Relaxed point defects in BiZrO4 (P-1)

Each is one defect in a periodic cell, named by the atoms that it adds and removes. Nearby atoms may have rearranged, and its site needn't be the most stable one. Unless it was free, the lattice is the bulk crystal's, which may come from another functional.

O in place of one Bi atom (Bi11O49Zr12, charge +3), loosely relaxed in r2SCAN:
72
Lattice="-5.3689 0.985 -7.7938 5.8971 -7.8208 -0.061 -4.8389 -8.4836 7.3844" pbc="T T T"
O 0.051 -6.67 -6.684
Bi -4.072 -0.179 -6.668
O -2.935 -2.306 -6.405
O -0.449 -3.977 -5.355
Zr -6.694 -2.034 -5.316
O -1.937 -7.953 -5.128
Zr -1.051 -5.891 -4.974
O -5.003 -0.908 -4.767
O -2.869 -4.708 -4.728
O -1.617 -9.922 -3.432
O 0.293 -5.848 -3.379
O -2.119 -2.117 -3.396
Zr -3.232 -8.49 -3.315
O -5.254 -5.645 -3.329
Zr 2.179 -8.586 -3.174
O -2.454 -6.564 -2.987
Zr -3.573 -4.547 -2.8
O -4.084 -10.534 -2.657
O 3.058 -6.685 -2.706
Zr 1.836 -4.639 -2.689
O -4.601 -2.768 -2.552
O -4.916 -8.138 -2.043
O 0.531 -8.289 -1.84
O -1.362 -12.02 -1.664
Bi -5.891 -9.988 -1.663
O -1.835 -4.283 -1.613
Bi -0.532 -10.116 -1.532
Bi -1.014 -2.394 -1.46
Bi -6.203 -6.374 -1.418
Bi -0.86 -6.501 -1.349
O -2.228 -8.782 -1.062
O 3.368 -8.784 -1.099
O -7.596 -8.704 -1.112
Bi 4.517 -6.801 -0.954
O -3.8 -13.032 -0.903
O -4.337 -5.168 -0.914
O 0.964 -5.175 -0.796
O -3.161 -13.227 0.304
O -5.122 -9.861 0.296
O -8.136 -6.421 0.295
O 0.114 -10.332 0.415
O -0.243 -2.557 0.517
O 3.147 -6.589 0.729
O -2.213 -6.693 0.762
Bi -3.308 -8.811 0.909
Bi 1.839 -8.944 1.007
O -2.496 -10.727 1.107
Bi -3.721 -5.244 1.051
O -2.851 -3.342 1.105
Bi 1.552 -5.224 1.19
O -4.786 -7.151 1.296
O 0.488 -7.108 1.465
O 0.394 -12.651 2.003
Zr -5.978 -10.687 2.116
O -0.238 -4.762 2.249
Zr -0.875 -10.944 2.262
O -7.415 -8.419 2.331
O -1.854 -8.697 2.53
Zr -0.461 -14.485 2.822
O -4.443 -9.401 2.808
Zr -1.082 -6.774 2.814
O 0.852 -9.774 2.901
O -1.806 -12.991 3.022
O -2.672 -5.332 3.016
O -1.6 -10.646 4.262
O 0.754 -14.367 4.423
Zr -3.172 -9.303 4.412
O -2.443 -7.39 4.72
Zr 2.405 -13.193 4.835
O -4.082 -11.352 4.861
O -4.784 -9.007 5.786
O -1.317 -12.883 6.074

O in place of one Bi atom (Bi11O49Zr12, charge -1), loosely relaxed in r2SCAN:
72
Lattice="-5.3689 0.985 -7.7938 5.8971 -7.8208 -0.061 -4.8389 -8.4836 7.3844" pbc="T T T"
Bi -3.971 -0.152 -6.721
O -3.005 -2.435 -6.434
O 0.429 -6.26 -6.215
Zr -6.559 -1.996 -5.388
O -1.774 -7.89 -5.122
Zr -1.182 -5.891 -4.821
O -4.947 -0.936 -4.72
O -2.776 -4.484 -4.59
O -1.577 -10.078 -3.6
O -5.325 -5.646 -3.386
O -1.982 -2.102 -3.424
Zr -3.112 -8.544 -3.313
O 0.118 -5.718 -3.257
Zr -3.639 -0.815 -3.119
O -2.529 -6.537 -3.025
O 2.884 -6.673 -2.848
O -4.015 -10.548 -2.735
Zr -3.658 -4.648 -2.725
Zr 1.79 -4.659 -2.558
O -4.575 -2.82 -2.577
O -4.863 -8.18 -2.187
O 0.641 -8.284 -1.82
O -1.321 -12.022 -1.654
Bi -5.8 -10.044 -1.736
Bi -0.511 -10.093 -1.649
O -1.906 -4.272 -1.575
Bi -1.028 -2.392 -1.508
O -7.44 -8.712 -1.443
O -2.041 -8.707 -1.428
Bi -6.243 -6.477 -1.404
Bi -0.939 -6.575 -1.27
O 3.278 -8.909 -1.185
O -3.872 -12.882 -1.003
O -4.378 -5.248 -0.816
O 0.929 -5.223 -0.701
O -5.299 -10.031 0.227
O 0.107 -10.195 0.343
O -0.432 -2.472 0.498
O -7.589 -6.49 0.715
O -2.093 -6.419 0.803
Bi 1.945 -8.945 0.918
Bi -3.273 -12.936 0.988
O 3.127 -6.644 0.965
O -2.41 -11.11 1.118
Bi -3.753 -5.229 1.17
O -2.936 -3.327 1.235
Bi 1.521 -5.339 1.293
O -4.893 -7.218 1.464
O 0.445 -7.196 1.483
O -3.971 -8.31 1.747
O 0.258 -12.625 2.009
O -5.095 -12.361 1.967
Zr -6.092 -10.58 1.963
Zr -0.737 -10.733 2.223
O -0.241 -4.789 2.309
O -7.242 -8.645 2.386
Zr -0.717 -14.542 2.744
O 1.027 -9.792 2.834
O -4.525 -9.147 2.787
O -1.663 -8.9 2.791
Zr -1.226 -6.92 2.764
O -2.292 -13.221 2.91
O -2.831 -5.569 3.076
O -1.569 -11.05 4.173
O 0.606 -14.316 4.29
Zr -3.012 -9.439 4.448
O -4.089 -11.366 4.791
O -2.537 -7.458 4.785
Zr 2.343 -13.305 4.932
O -4.728 -9.066 5.735
O -1.347 -12.928 6.07
Bi -0.335 -15.129 6.257

O in place of one Bi atom (Bi11O49Zr12, charge -3), loosely relaxed in r2SCAN:
72
Lattice="-5.3689 0.985 -7.7938 5.8971 -7.8208 -0.061 -4.8389 -8.4836 7.3844" pbc="T T T"
Bi -4.02 -0.11 -6.704
O 0.042 -6.544 -6.592
O -2.995 -2.411 -6.351
O -0.496 -3.913 -5.364
Zr -6.617 -1.931 -5.379
O -1.903 -7.892 -5.058
Zr -1.052 -5.82 -5.058
O -4.992 -0.874 -4.688
O -2.927 -4.753 -4.643
O -1.568 -9.983 -3.546
O -2.076 -2.219 -3.394
Zr -3.158 -8.534 -3.302
O 0.123 -5.803 -3.336
O -5.298 -5.659 -3.346
Zr -3.61 -0.765 -3.141
O 2.838 -6.633 -2.856
O -2.612 -6.605 -2.819
Zr 1.815 -4.758 -2.677
Zr -3.604 -4.645 -2.746
O -4.054 -10.56 -2.64
O -4.544 -2.803 -2.6
O -4.797 -8.17 -1.966
O 0.644 -8.288 -1.837
O -1.291 -12.009 -1.74
Bi -5.912 -9.972 -1.747
Bi -0.445 -10.122 -1.636
O -1.868 -4.319 -1.567
Bi -0.991 -2.435 -1.5
Bi -6.25 -6.42 -1.376
O -2.038 -8.798 -1.287
O -7.491 -8.638 -1.342
Bi -0.883 -6.535 -1.317
O 3.377 -8.845 -1.176
O -3.447 -13.338 -0.988
Bi 4.6 -6.787 -0.841
O -4.432 -5.097 -0.845
O 0.916 -5.178 -0.736
O -5.268 -10.008 0.222
O -2.823 -13.129 0.3
O 0.153 -10.271 0.353
O -0.395 -2.557 0.5
O -7.81 -6.414 0.631
Bi -3.346 -8.852 0.757
O -2.186 -6.443 0.777
O 3.039 -6.626 0.854
O -2.443 -10.762 1.025
Bi 1.844 -8.924 1.04
Bi -3.826 -5.203 1.142
O -2.951 -3.306 1.24
O -5.024 -6.972 1.312
Bi 1.501 -5.271 1.263
O 0.393 -7.122 1.446
O 0.347 -12.483 2.114
Zr -6.003 -10.593 2.084
Zr -0.928 -10.85 2.191
O -0.28 -4.739 2.324
O -7.217 -8.57 2.426
O -1.807 -8.683 2.513
Zr -0.605 -14.422 2.742
O -4.414 -9.472 2.805
Zr -1.189 -6.782 2.821
O 0.897 -9.702 2.911
O -1.923 -12.888 3.046
O -2.807 -5.452 3.072
O -1.522 -10.597 4.174
O 0.696 -14.348 4.297
Zr -3.14 -9.338 4.384
O -2.457 -7.422 4.686
Zr 2.335 -13.298 4.909
O -4.039 -11.415 4.868
O -4.734 -9.086 5.77
O -1.385 -12.826 6.035

O in place of one Bi atom (Bi11O49Zr12, charge -5), loosely relaxed in r2SCAN:
72
Lattice="-5.3689 0.985 -7.7938 5.8971 -7.8208 -0.061 -4.8389 -8.4836 7.3844" pbc="T T T"
O -2.587 -2.167 -6.68
O 0.397 -6.267 -6.285
Zr -6.568 -1.973 -5.404
O -1.8 -7.877 -5.217
Zr -1.241 -5.853 -4.926
O -4.852 -1.003 -4.742
O -2.573 -4.197 -4.556
O -1.445 -9.88 -3.589
O 0.069 -5.829 -3.384
O -5.298 -5.628 -3.4
Zr -3.157 -8.562 -3.339
O -2.007 -1.979 -3.289
O -2.606 -6.481 -3.192
Zr 2.175 -8.629 -3.116
O -3.894 -10.576 -2.934
Zr -3.649 -4.589 -2.818
O 2.744 -6.763 -2.735
Zr 1.765 -4.773 -2.606
O -4.612 -2.799 -2.54
O -4.781 -8.153 -2.182
O 0.581 -8.294 -1.752
O -1.379 -12.009 -1.716
Bi -5.693 -10.171 -1.566
Bi -0.587 -10.099 -1.618
O -1.895 -4.259 -1.617
O -2.144 -8.738 -1.39
O -7.366 -8.643 -1.369
Bi -6.114 -6.518 -1.379
Bi -0.978 -2.406 -1.439
Bi -1.022 -6.541 -1.346
O 3.296 -8.966 -1.056
Bi 4.346 -6.636 -1.065
O -4.059 -12.705 -0.976
O 0.762 -5.349 -0.905
O -4.321 -5.108 -0.895
O 0.059 -10.166 0.36
O -0.25 -2.658 0.499
Bi -8.651 -8.662 0.628
O -7.632 -6.469 0.578
O -4.923 -9.72 0.755
O -2.09 -6.364 0.779
Bi 1.868 -8.837 0.928
Bi -3.285 -12.968 0.958
O 3.083 -6.669 0.962
O -2.31 -11.203 1.053
O -5.071 -6.889 1.147
Bi -3.808 -5.231 1.141
Bi 1.432 -5.159 1.146
O -2.948 -3.333 1.252
O 0.363 -7.177 1.481
O -3.878 -9.173 1.604
O -5.037 -12.371 1.955
O 0.285 -12.445 2.128
Zr -6.159 -10.675 2.188
Zr -0.774 -10.683 2.292
O -7.179 -8.577 2.416
O -0.479 -4.779 2.496
Zr -6.463 -6.67 2.616
Zr -1.209 -6.836 2.749
O 0.976 -9.687 2.82
O -2.272 -13.329 2.857
O -4.411 -9.48 2.939
O -1.714 -8.845 2.864
O -2.974 -5.668 3.066
O -1.533 -11.051 4.221
O 0.526 -14.398 4.271
Zr -2.935 -9.465 4.571
Zr 2.247 -13.404 4.93
O -4.066 -11.429 4.872
O -2.544 -7.455 4.9
O -4.686 -9.105 5.807
O -1.516 -13.138 6.049

O in place of one Bi atom (Bi11O49Zr12, charge -7), loosely relaxed in r2SCAN:
72
Lattice="-5.3689 0.985 -7.7938 5.8971 -7.8208 -0.061 -4.8389 -8.4836 7.3844" pbc="T T T"
O -2.575 -2.16 -6.617
O 0.397 -6.248 -6.322
Zr -6.502 -1.954 -5.384
O -1.742 -7.894 -5.333
Zr -1.26 -5.889 -4.966
O -2.626 -4.303 -4.638
O -4.839 -0.922 -4.65
O -1.413 -9.795 -3.564
O 0.037 -5.869 -3.418
O -5.29 -5.692 -3.372
Zr -3.177 -8.59 -3.335
O -2.639 -6.573 -3.285
O -2.198 -2.142 -3.32
Zr 2.174 -8.636 -3.008
O -3.873 -10.606 -2.937
Zr -3.646 -4.553 -2.857
O 2.757 -6.731 -2.767
Zr 1.697 -4.808 -2.607
O -4.67 -2.809 -2.496
O -4.762 -8.177 -2.129
O -1.389 -12.015 -1.733
O 0.568 -8.302 -1.68
O -2.058 -4.536 -1.683
Bi -5.703 -10.201 -1.568
Bi -0.615 -10.102 -1.586
O -7.382 -8.688 -1.353
Bi -6.104 -6.524 -1.381
Bi -1.13 -6.534 -1.358
Bi -0.942 -2.508 -1.359
O -2.217 -8.814 -1.331
O 3.261 -8.811 -1.083
Bi 4.355 -6.698 -1.095
O -4.042 -12.693 -0.974
O 0.593 -5.251 -0.921
O -4.457 -5.065 -0.873
O 0.081 -10.193 0.364
O -7.605 -6.403 0.605
Bi -8.624 -8.681 0.688
O -0.042 -2.688 0.695
O -4.936 -9.718 0.755
O -2.083 -6.345 0.78
Bi 1.894 -8.802 0.86
O 3.069 -6.684 0.902
Bi -3.293 -12.939 0.969
O -2.314 -11.177 1.067
Bi -3.801 -5.195 1.115
Bi 1.413 -5.14 1.12
O -5.051 -6.87 1.164
O -2.85 -3.334 1.183
O 0.371 -7.164 1.502
O -3.89 -9.154 1.592
O -5.066 -12.369 1.951
O 0.313 -12.422 2.134
Zr -6.16 -10.652 2.251
Zr -0.75 -10.651 2.292
O -7.087 -8.563 2.444
Zr -6.469 -6.635 2.61
O -0.413 -4.786 2.573
O 1.014 -9.691 2.809
O -1.716 -8.83 2.807
Zr -1.209 -6.83 2.787
O -2.275 -13.279 2.867
O -4.427 -9.418 2.94
O -2.951 -5.607 3.056
O -1.363 -10.958 4.23
O 0.524 -14.366 4.258
Zr -2.95 -9.484 4.577
O -3.92 -11.428 4.704
O -2.49 -7.434 4.826
Zr 2.249 -13.432 4.929
O -4.619 -9.049 5.745
O -1.604 -13.132 6.081

O in place of one Bi atom (Bi11O49Zr12, charge +2, atomic moments summing to 0.9 μB), loosely relaxed in r2SCAN:
72
Lattice="-5.3689 0.985 -7.7938 5.8971 -7.8208 -0.061 -4.8389 -8.4836 7.3844" pbc="T T T"
Bi -4.078 -0.162 -6.658
O 0.051 -6.611 -6.594
O -2.936 -2.332 -6.422
O -0.473 -3.96 -5.361
Zr -6.687 -2.024 -5.32
O -1.938 -7.962 -5.12
Zr -1.082 -5.876 -4.974
O -2.901 -4.685 -4.694
O -5.001 -0.92 -4.748
O -1.616 -9.936 -3.436
O 0.25 -5.832 -3.358
O -2.108 -2.14 -3.396
Zr -3.223 -8.494 -3.325
O -5.259 -5.649 -3.331
Zr 2.209 -8.579 -3.177
O -2.47 -6.57 -2.982
O 3.003 -6.664 -2.759
Zr -3.576 -4.547 -2.782
O -4.082 -10.535 -2.662
Zr 1.837 -4.664 -2.694
O -4.606 -2.776 -2.555
O -4.887 -8.133 -2.05
O 0.536 -8.286 -1.848
O -1.336 -12.026 -1.678
Bi -5.894 -9.975 -1.686
O -1.841 -4.289 -1.596
Bi -0.525 -10.114 -1.54
Bi -1.009 -2.402 -1.467
Bi -0.853 -6.499 -1.365
Bi -6.2 -6.39 -1.434
O -7.543 -8.666 -1.181
O -2.224 -8.787 -1.079
O 3.349 -8.816 -1.124
O -3.725 -12.997 -0.892
Bi 4.51 -6.771 -0.922
O -4.348 -5.175 -0.902
O 0.965 -5.193 -0.786
O -3.084 -13.184 0.324
O -5.127 -9.862 0.279
O -8.066 -6.387 0.327
O 0.122 -10.322 0.406
O -0.29 -2.55 0.528
O -2.228 -6.691 0.763
O 3.095 -6.634 0.809
Bi -3.312 -8.82 0.909
Bi 1.85 -8.931 1.006
O -2.486 -10.734 1.083
Bi -3.732 -5.241 1.061
O -2.874 -3.338 1.122
Bi 1.541 -5.242 1.208
O -4.796 -7.154 1.293
O 0.465 -7.12 1.475
O 0.373 -12.652 1.982
Zr -5.996 -10.669 2.108
Zr -0.873 -10.943 2.249
O -0.257 -4.769 2.245
O -7.357 -8.472 2.361
O -1.854 -8.696 2.522
Zr -0.484 -14.492 2.825
O -4.431 -9.417 2.801
Zr -1.092 -6.778 2.818
O 0.854 -9.782 2.895
O -1.821 -12.978 3.014
O -2.684 -5.343 3.018
O -1.579 -10.637 4.229
O 0.776 -14.361 4.369
Zr -3.167 -9.319 4.423
O -2.441 -7.394 4.713
Zr 2.402 -13.201 4.841
O -4.069 -11.372 4.87
O -4.765 -9.036 5.79
O -1.336 -12.855 6.061

O in place of one Bi atom (Bi11O49Zr12, charge -2, atomic moments summing to 0.9 μB), loosely relaxed in r2SCAN:
72
Lattice="-5.3689 0.985 -7.7938 5.8971 -7.8208 -0.061 -4.8389 -8.4836 7.3844" pbc="T T T"
Bi -4.056 -0.169 -6.682
O 0.055 -6.542 -6.585
O -2.999 -2.391 -6.354
O -0.486 -3.918 -5.357
Zr -6.644 -1.976 -5.361
Zr -1.045 -5.835 -5.058
O -1.882 -7.925 -5.037
O -2.923 -4.751 -4.666
O -4.995 -0.91 -4.704
O -1.619 -10.071 -3.532
O -5.294 -5.661 -3.352
O -2.091 -2.225 -3.392
Zr -3.16 -8.533 -3.295
O 0.154 -5.822 -3.349
Zr -3.616 -0.764 -3.143
O -2.602 -6.592 -2.837
O 2.882 -6.642 -2.789
Zr -3.579 -4.625 -2.767
Zr 1.814 -4.75 -2.681
O -4.074 -10.545 -2.64
O -4.557 -2.803 -2.604
O -4.803 -8.167 -1.975
O 0.637 -8.29 -1.85
O -1.29 -12.019 -1.692
Bi -5.923 -9.979 -1.731
Bi -0.438 -10.123 -1.616
O -1.858 -4.313 -1.57
Bi -0.988 -2.432 -1.498
Bi -6.204 -6.429 -1.432
O -2.036 -8.799 -1.297
O -7.497 -8.633 -1.325
Bi -0.881 -6.541 -1.326
O 3.373 -8.848 -1.171
O -3.553 -13.145 -0.933
Bi 4.536 -6.786 -0.877
O -4.422 -5.098 -0.872
O 0.91 -5.174 -0.743
O -5.263 -10.02 0.229
O -2.956 -13.104 0.337
O 0.166 -10.268 0.365
O -2.011 -14.1 0.469
O -0.373 -2.559 0.512
Bi -3.346 -8.873 0.763
O 3.044 -6.631 0.839
O -2.191 -6.473 0.759
O -2.413 -10.792 1.018
Bi 1.857 -8.931 1.042
Bi -3.823 -5.216 1.11
Bi 1.507 -5.268 1.247
O -2.935 -3.32 1.21
O -5.042 -6.973 1.306
O 0.404 -7.132 1.432
O 0.373 -12.489 2.124
Zr -6.003 -10.604 2.092
Zr -0.902 -10.859 2.214
O -0.269 -4.758 2.309
O -7.236 -8.534 2.449
O -1.808 -8.702 2.527
Zr -0.533 -14.432 2.814
O -4.42 -9.469 2.808
Zr -1.171 -6.801 2.789
O 0.901 -9.706 2.914
O -1.896 -12.931 3.043
O -2.78 -5.45 3.029
O -1.535 -10.615 4.184
O 0.749 -14.318 4.345
Zr -3.142 -9.329 4.393
O -2.468 -7.399 4.704
Zr 2.407 -13.21 4.859
O -4.04 -11.41 4.87
O -4.74 -9.075 5.772
O -1.396 -12.834 6.046

O in place of one Bi atom (Bi11O49Zr12, charge -4, atomic moments summing to 0.9 μB), loosely relaxed in r2SCAN:
72
Lattice="-5.3689 0.985 -7.7938 5.8971 -7.8208 -0.061 -4.8389 -8.4836 7.3844" pbc="T T T"
O -2.597 -2.181 -6.707
O 0.412 -6.244 -6.285
Zr -6.549 -1.972 -5.399
O -1.787 -7.872 -5.232
Zr -1.442 -2.279 -5.156
Zr -1.232 -5.857 -4.942
O -4.808 -1.016 -4.73
O -2.566 -4.173 -4.577
O -1.432 -9.85 -3.577
O 0.069 -5.831 -3.408
O -5.286 -5.614 -3.383
Zr -3.156 -8.549 -3.349
O -2.081 -1.999 -3.264
O -2.617 -6.466 -3.217
Zr 2.122 -8.626 -3.058
O -3.891 -10.578 -2.958
O 2.767 -6.76 -2.801
Zr -3.644 -4.562 -2.807
Zr 1.728 -4.784 -2.635
O -4.642 -2.802 -2.491
O -4.788 -8.163 -2.182
O -1.392 -12.009 -1.686
O 0.552 -8.28 -1.716
Bi -5.69 -10.204 -1.646
Bi -0.62 -10.094 -1.589
O -1.883 -4.249 -1.613
O -7.353 -8.65 -1.359
O -2.182 -8.747 -1.365
Bi -6.084 -6.508 -1.378
Bi -0.977 -2.389 -1.428
Bi -1.075 -6.543 -1.33
Bi 4.343 -6.632 -1.077
O -4.065 -12.69 -0.98
O 3.302 -8.946 -1.037
O 0.752 -5.383 -0.92
O -4.287 -5.136 -0.888
O 0.06 -10.178 0.371
O -0.239 -2.651 0.501
Bi -8.627 -8.647 0.637
O -7.616 -6.464 0.581
O -4.898 -9.677 0.776
O -2.083 -6.389 0.794
Bi -3.27 -12.955 0.943
Bi 1.88 -8.843 0.928
O 3.079 -6.665 0.944
O -2.367 -11.143 1.076
Bi 1.405 -5.188 1.12
O -5.009 -6.927 1.212
Bi -3.79 -5.232 1.153
O -2.931 -3.341 1.265
O 0.374 -7.181 1.496
O -4.004 -9.148 1.629
O -5.032 -12.335 1.917
O 0.272 -12.464 2.098
Zr -0.769 -10.685 2.277
O -7.063 -8.611 2.347
O -0.465 -4.783 2.495
Zr -6.473 -6.667 2.637
O -2.266 -13.285 2.847
O 0.967 -9.682 2.827
Zr -1.203 -6.842 2.773
O -4.405 -9.554 2.898
O -1.749 -8.859 2.852
O -2.937 -5.638 3.078
O -1.495 -11.047 4.239
O 0.55 -14.393 4.259
Zr -2.897 -9.464 4.612
O -4.073 -11.42 4.841
Zr 2.265 -13.405 4.934
O -2.51 -7.453 4.887
O -4.677 -9.105 5.764
O -1.535 -13.151 6.025

O in place of one Zr atom (Bi12O49Zr11, charge +2, atomic moments summing to 1.8 μB), loosely relaxed in r2SCAN:
72
Lattice="-5.3689 0.985 -7.7938 5.8971 -7.8208 -0.061 -4.8389 -8.4836 7.3844" pbc="T T T"
Bi -3.938 -0.155 -6.683
O -2.869 -2.347 -6.477
O 0.469 -6.264 -6.247
Zr -6.586 -1.985 -5.337
O -1.814 -7.894 -5.172
Zr -1.164 -5.906 -4.855
O -4.929 -0.944 -4.729
O -2.799 -4.545 -4.621
O -1.563 -9.905 -3.466
O -5.372 -5.726 -3.421
O -2.014 -2.102 -3.387
Zr -3.181 -8.505 -3.311
O 0.122 -5.687 -3.273
Zr -3.662 -0.782 -3.097
O -2.497 -6.581 -2.997
O 2.847 -6.631 -2.869
O -4.069 -10.49 -2.823
Zr -3.699 -4.686 -2.751
Zr 1.817 -4.496 -2.642
O -4.593 -2.844 -2.603
O 0.643 -2.898 -2.445
O -4.788 -8.151 -2.002
O 0.564 -8.331 -1.825
O -1.384 -12.08 -1.726
Bi -5.847 -10.008 -1.731
Bi -0.49 -10.195 -1.569
O -1.987 -4.349 -1.516
Bi -1.079 -2.5 -1.454
Bi -6.238 -6.548 -1.254
Bi -0.796 -6.469 -1.333
O 3.36 -8.889 -1.166
O -3.986 -12.705 -1.021
O -2.229 -8.898 -1.046
O -7.209 -8.636 -0.892
O -4.493 -5.16 -0.842
O 0.952 -5.144 -0.761
O -4.944 -10.081 0.156
O 0.187 -10.311 0.373
O -0.398 -2.382 0.534
O -7.628 -6.431 0.607
O -2.329 -6.708 0.697
Bi -3.318 -8.805 0.842
Bi -3.308 -12.874 0.928
Bi 1.93 -8.932 0.898
O 3.19 -6.591 0.885
O -2.418 -10.971 1.067
O -4.942 -7.11 1.132
Bi -3.816 -5.256 1.135
Bi 1.627 -5.224 1.214
O 0.526 -7.083 1.326
O -2.928 -3.373 1.276
O -5.103 -12.38 1.951
O 0.286 -12.563 2.072
Zr -5.979 -10.524 2.135
O -1.651 -8.749 2.201
O -0.249 -4.779 2.175
Zr -0.758 -10.75 2.362
O -7.232 -8.614 2.354
O -4.403 -9.393 2.521
Zr -0.638 -14.508 2.648
Zr -1.033 -6.816 2.651
O -2.252 -13.156 2.804
O 0.91 -9.622 2.891
O -2.734 -5.6 3.06
O 0.613 -14.304 4.224
O -1.51 -11.106 4.231
Zr 2.257 -13.222 4.876
O -3.563 -8.744 4.95
O -2.79 -7.599 5.021
O -4.422 -8.838 6.027
O -1.38 -12.919 6.138
Bi -0.453 -14.976 6.276

O in place of one Zr atom (Bi12O49Zr11, charge +4, atomic moments summing to 1.7 μB), loosely relaxed in r2SCAN:
72
Lattice="-5.3689 0.985 -7.7938 5.8971 -7.8208 -0.061 -4.8389 -8.4836 7.3844" pbc="T T T"
Bi -4.045 -0.186 -6.702
O -3.006 -2.436 -6.516
O 0.574 -6.283 -6.109
O -1.842 -7.886 -5.421
Zr -6.592 -2.248 -5.355
Zr -1.46 -2.294 -5.27
Zr -1.072 -5.913 -4.863
O -5.011 -1.024 -4.753
O -2.623 -4.384 -4.728
O -1.59 -9.835 -3.541
O -5.276 -5.76 -3.455
O 0.178 -5.719 -3.287
O -2.077 -1.97 -3.269
Zr 2.096 -8.601 -3.172
Zr -3.193 -8.515 -3.216
O -2.462 -6.565 -3.151
Zr -3.671 -4.656 -2.783
O 2.971 -6.726 -2.721
O -4.666 -2.857 -2.693
O -4.075 -10.51 -2.638
Zr 1.77 -4.41 -2.617
O 0.586 -2.878 -2.362
O 0.467 -8.286 -1.924
O -4.78 -8.189 -1.845
O -1.442 -12.028 -1.729
Bi -0.511 -10.147 -1.628
Bi -5.883 -10.026 -1.567
O -1.981 -4.282 -1.591
Bi -6.294 -6.529 -1.351
Bi -0.851 -6.439 -1.387
Bi -1.144 -2.37 -1.358
O -2.128 -8.829 -1.219
O -0.356 -0.386 -1.09
O -3.98 -12.898 -1.037
O -7.363 -8.643 -0.977
O 2.906 -9.07 -0.908
O -4.468 -5.213 -0.905
O 0.983 -5.268 -0.815
O 0.264 -10.268 0.345
O -5.215 -10.149 0.447
O -7.578 -6.413 0.633
O -0.378 -2.582 0.584
Bi -3.243 -8.782 0.726
O 3.42 -6.573 0.689
O -2.252 -6.598 0.78
Bi -3.248 -12.904 0.956
Bi 1.952 -9.165 0.989
O -2.368 -11.029 1.071
Bi 1.684 -5.386 1.104
Bi -3.847 -5.252 1.1
O -2.941 -3.332 1.173
O -4.983 -7.044 1.251
O 0.799 -7.332 1.363
O -5.018 -12.394 2.019
O 0.341 -12.524 2.146
O -0.131 -4.977 2.112
O -1.465 -8.808 2.203
O -7.288 -8.661 2.337
Zr -0.81 -10.787 2.468
Zr -6.523 -6.713 2.642
Zr -1.064 -6.891 2.677
O -2.207 -13.172 2.872
O 1.024 -9.79 2.886
O -2.592 -5.286 3.012
O -4.109 -8.766 3.249
O 0.595 -14.284 4.303
O -1.501 -11.107 4.339
O -3.363 -8.743 4.312
O -2.585 -7.517 4.411
Zr 2.291 -13.174 4.782
Bi -0.387 -14.926 6.173
O -1.366 -12.973 6.175

O in place of one Zr atom (Bi12O49Zr11, charge -2), loosely relaxed in r2SCAN:
72
Lattice="-5.3689 0.985 -7.7938 5.8971 -7.8208 -0.061 -4.8389 -8.4836 7.3844" pbc="T T T"
Bi -3.896 -0.211 -6.653
O -2.992 -2.453 -6.453
O 0.5 -6.278 -6.221
Zr -6.659 -2.056 -5.36
O -1.77 -7.895 -5.197
Zr -1.089 -5.954 -4.851
O -4.96 -1.02 -4.676
O -2.648 -4.478 -4.649
O -1.496 -9.818 -3.474
O -5.141 -5.658 -3.462
O -2.214 -2.313 -3.364
O 0.166 -5.792 -3.254
Zr -3.129 -8.495 -3.235
Zr -3.672 -0.803 -3.086
O -2.451 -6.548 -3.027
O 2.898 -6.655 -2.814
Zr -3.609 -4.579 -2.747
O -3.973 -10.488 -2.598
Zr 1.885 -4.6 -2.588
O -4.614 -2.817 -2.509
O 0.645 -3.131 -2.39
O -4.755 -8.148 -1.938
O 0.629 -8.279 -1.769
Bi -5.841 -10.013 -1.674
O -1.376 -11.944 -1.621
Bi -0.5 -10.095 -1.547
Bi -6.338 -6.511 -1.516
O -1.93 -4.36 -1.472
Bi -1.058 -2.482 -1.455
Bi -0.835 -6.5 -1.301
O 3.305 -8.881 -1.159
O -2.082 -8.734 -1.194
O -7.31 -8.67 -1.133
O -3.808 -12.932 -1.038
O -4.436 -5.216 -0.882
O 1.016 -5.31 -0.726
O -5.217 -10.146 0.349
O 0.166 -10.247 0.406
O -0.425 -2.408 0.542
O -7.524 -6.446 0.668
O -2.261 -6.495 0.84
Bi 1.954 -8.929 0.913
Bi -3.354 -8.751 0.852
O 3.206 -6.645 0.901
Bi -3.219 -12.933 0.954
O -2.431 -11.015 1.133
Bi -3.87 -5.15 1.116
O -2.932 -3.26 1.088
Bi 1.578 -5.369 1.26
O 0.49 -7.148 1.479
O -4.859 -7.032 1.461
O -5.038 -12.445 1.965
O 0.235 -12.477 2.055
Zr -6.176 -10.779 2.147
O -1.602 -8.713 2.323
O -0.206 -4.776 2.253
Zr -0.761 -10.642 2.395
O -7.204 -8.68 2.454
Zr -0.616 -14.526 2.646
O -2.286 -13.259 2.85
O -4.55 -9.572 2.827
Zr -1.21 -6.739 2.81
O 1.011 -9.718 2.948
O -2.715 -5.096 2.995
O -4.058 -9.141 4.148
O -1.418 -11.228 4.232
O 0.6 -14.185 4.258
O -2.356 -7.127 4.527
Zr 2.352 -13.288 4.85
O -5.112 -9.055 5.068
O -1.331 -12.965 6.216
Bi -0.403 -15.022 6.254
